Relaxed structures: I4/mmm Ca4As2O(001) on Fm-3m MgO(100)

2 cells of Ca4As2O(001) on 5 of MgO(100), with [110] along [01-3]; the film is strained by +3.3% and +3.3% in the plane and −1.3% along its normal. The learned potential PET-MAD placed the film on the substrate, for up to three pairs of terminations. DFT then relaxed up to 6 Å on each side of the interface, with the rest of the substrate held and the rest of the film rigid, and the same atoms of each slab alone.

The interface (12 As, 24 Ca, 45 Mg and 51 O atoms), relaxed in r2SCAN+rVV10:
132
Lattice="2.9591 5.9181 0 -5.9181 2.9591 0 0 0 53.76" pbc="T T F"
O -1.482 1.479 7.144
O -4.441 4.438 7.144
O -1.482 4.438 7.144
O 1.477 4.438 7.144
O -1.482 7.397 7.144
Mg -2.962 2.959 7.16
Mg -0.003 2.959 7.16
Mg -2.962 5.918 7.16
Mg -0.003 5.918 7.16
Mg 2.956 5.918 7.16
Mg -1.482 1.479 9.248
Mg -4.441 4.439 9.248
Mg -1.482 4.439 9.248
Mg 1.477 4.439 9.248
Mg -1.482 7.397 9.248
O -2.962 2.958 9.267
O -0.003 2.959 9.267
O -2.962 5.918 9.267
O -0.003 5.918 9.267
O 2.956 5.918 9.267
Mg -2.961 2.959 11.342
Mg -0.002 2.959 11.342
Mg -2.961 5.918 11.342
Mg -0.002 5.918 11.342
Mg 2.957 5.918 11.342
O -1.481 1.479 11.36
O -4.44 4.438 11.36
O -1.481 4.438 11.36
O 1.478 4.438 11.36
O -1.481 7.397 11.36
O 0 0 13.442
Mg -1.48 1.48 13.442
O -2.959 2.959 13.442
O 0 2.959 13.442
Mg -4.439 4.439 13.442
Mg -1.48 4.439 13.442
Mg 1.48 4.439 13.442
O -2.959 5.918 13.442
O 0 5.918 13.442
Mg -1.48 7.398 13.442
Mg 0 0 15.535
O -1.48 1.48 15.535
Mg -2.959 2.959 15.535
Mg 0 2.959 15.535
O -4.439 4.439 15.535
O -1.48 4.439 15.535
O 1.48 4.439 15.535
Mg -2.959 5.918 15.535
Mg 0 5.918 15.535
O -1.48 7.398 15.535
O 0 0 17.627
Mg -1.48 1.48 17.627
O -2.959 2.959 17.627
O 0 2.959 17.627
Mg -4.439 4.439 17.627
Mg -1.48 4.439 17.627
Mg 1.48 4.439 17.627
O -2.959 5.918 17.627
O 0 5.918 17.627
Mg -1.48 7.398 17.627
O -1.48 1.48 19.729
Mg -2.954 2.961 19.722
Mg -0.003 2.964 19.732
O -4.441 4.443 19.724
O -1.477 4.442 19.729
O 1.477 4.435 19.729
Mg -2.959 5.918 19.726
Mg 0.003 5.913 19.732
Mg 2.954 5.917 19.722
O -1.477 7.393 19.724
Mg -1.479 1.48 21.841
O -2.941 2.962 21.789
Mg -4.438 4.461 21.803
O -2.959 5.918 21.836
O 2.941 5.915 21.789
Mg -1.481 7.376 21.802
O 0.007 2.985 21.867
Mg -1.459 4.431 21.851
Mg 1.459 4.447 21.85
O -0.007 5.893 21.867
Mg -3.003 2.904 23.812
Mg -5.874 3.014 23.811
O -4.396 4.422 23.832
O -1.522 7.415 23.831
O -1.479 1.48 23.916
Mg -2.959 5.919 23.928
Mg 0.048 2.886 24.125
Mg -0.048 5.992 24.123
O -1.534 4.374 24.177
O 1.534 4.505 24.177
Ca -1.936 3.921 26.567
Ca 1.933 4.962 26.567
As 0.683 2.288 27.019
As -0.686 6.594 27.019
Ca -1.482 1.482 29.045
Ca -4.44 2.963 28.962
O -2.222 3.716 29.073
O 2.219 5.167 29.073
Ca -2.959 5.921 29.113
Ca -0.001 4.441 29.21
As 0.738 2.222 31.135
As -0.741 6.661 31.135
Ca -2.221 3.701 31.666
Ca 2.218 5.181 31.666
Ca 0.738 2.222 34.067
Ca -0.741 6.661 34.067
As -2.221 3.701 34.598
As 2.218 5.181 34.598
Ca -1.481 1.482 36.656
O 0.738 2.223 36.654
Ca -4.441 2.962 36.654
Ca -0.002 4.442 36.654
Ca -2.96 5.921 36.656
O -0.741 6.661 36.654
As -2.221 3.702 38.713
As 2.218 5.182 38.713
Ca 0.738 2.222 39.243
Ca -0.741 6.66 39.243
Ca -2.221 3.702 41.644
Ca 2.218 5.181 41.644
As 0.738 2.222 42.175
As -0.741 6.661 42.175
Ca -1.481 1.483 44.227
Ca -4.441 2.96 44.227
Ca -0.002 4.439 44.227
Ca -2.961 5.922 44.227
O -2.223 3.7 44.272
O 2.216 5.18 44.272
As 0.737 2.217 46.295
As -0.742 6.656 46.295
Ca -2.221 3.706 46.685
Ca 2.217 5.185 46.685

The strained slab of I4/mmm Ca4As2O(001) alone (12 As, 24 Ca and 6 O atoms), relaxed in r2SCAN+rVV10:
42
Lattice="2.9591 5.9181 0 -5.9181 2.9591 0 0 0 33.6" pbc="T T F"
Ca -2.194 3.717 6.763
Ca 2.203 5.197 6.767
As 0.722 2.222 7.158
As -0.748 6.649 7.155
Ca -1.487 1.486 9.231
Ca -4.442 2.963 9.215
O -2.225 3.704 9.179
Ca -0.007 4.445 9.235
O 2.213 5.183 9.174
Ca -2.971 5.924 9.227
As 0.736 2.227 11.287
As -0.743 6.665 11.287
Ca -2.223 3.706 11.817
Ca 2.216 5.185 11.817
Ca 0.736 2.227 14.219
Ca -0.743 6.665 14.219
As -2.223 3.706 14.749
As 2.216 5.185 14.749
Ca -1.483 1.486 16.808
O 0.736 2.227 16.805
Ca -4.443 2.967 16.806
Ca -0.004 4.446 16.806
Ca -2.962 5.925 16.808
O -0.743 6.665 16.805
As -2.223 3.706 18.865
As 2.216 5.186 18.865
Ca 0.736 2.226 19.395
Ca -0.743 6.665 19.395
Ca -2.223 3.706 21.796
Ca 2.216 5.186 21.796
As 0.736 2.226 22.327
As -0.743 6.665 22.327
Ca -1.483 1.487 24.379
Ca -4.443 2.964 24.379
O -2.225 3.705 24.424
Ca -0.004 4.444 24.379
O 2.214 5.184 24.424
Ca -2.963 5.926 24.379
As 0.735 2.221 26.447
As -0.744 6.66 26.447
Ca -2.223 3.71 26.837
Ca 2.215 5.189 26.837
